Relaxed surfaces of ScYSiS (Cmcm)

Miller indices refer to the conventional cell with roughly a = 4.0 Å, b = 20.8 Å, c = 3.8 Å. A slab's termination, or an adsorbate's site, needn't be the most stable one. Unless it was free, the lattice is the bulk crystal's, which may come from another functional.

A (010) slab (2 S, 2 Sc, 2 Si and 2 Y atoms), relaxed in r2SCAN:
8
Lattice="3.7926 0 0 0 3.9407 0 0 0 23.2129" pbc="T T F"
S 0.948 0 7.554
Y 2.844 1.97 7.977
Sc 0.948 0 10.254
Si 2.844 1.97 10.783
Si 0.948 1.97 12.43
Sc 2.844 0 12.959
Y 0.948 1.97 15.236
S 2.844 0 15.659

A (010) slab with S2Y2 beyond the crystal's formula (4 S, 2 Sc, 2 Si and 4 Y atoms), relaxed in r2SCAN:
12
Lattice="3.7926 0 0 0 3.9407 0 0 0 28.8717" pbc="T T F"
S 2.844 1.97 7.681
Y 0.948 0 8.006
S 0.948 0 10.601
Y 2.844 1.97 10.635
Sc 0.948 0 13.112
Si 2.844 1.97 13.617
Si 0.948 1.97 15.255
Sc 2.844 0 15.76
Y 0.948 1.97 18.237
S 2.844 0 18.27
Y 2.844 0 20.865
S 0.948 1.97 21.191
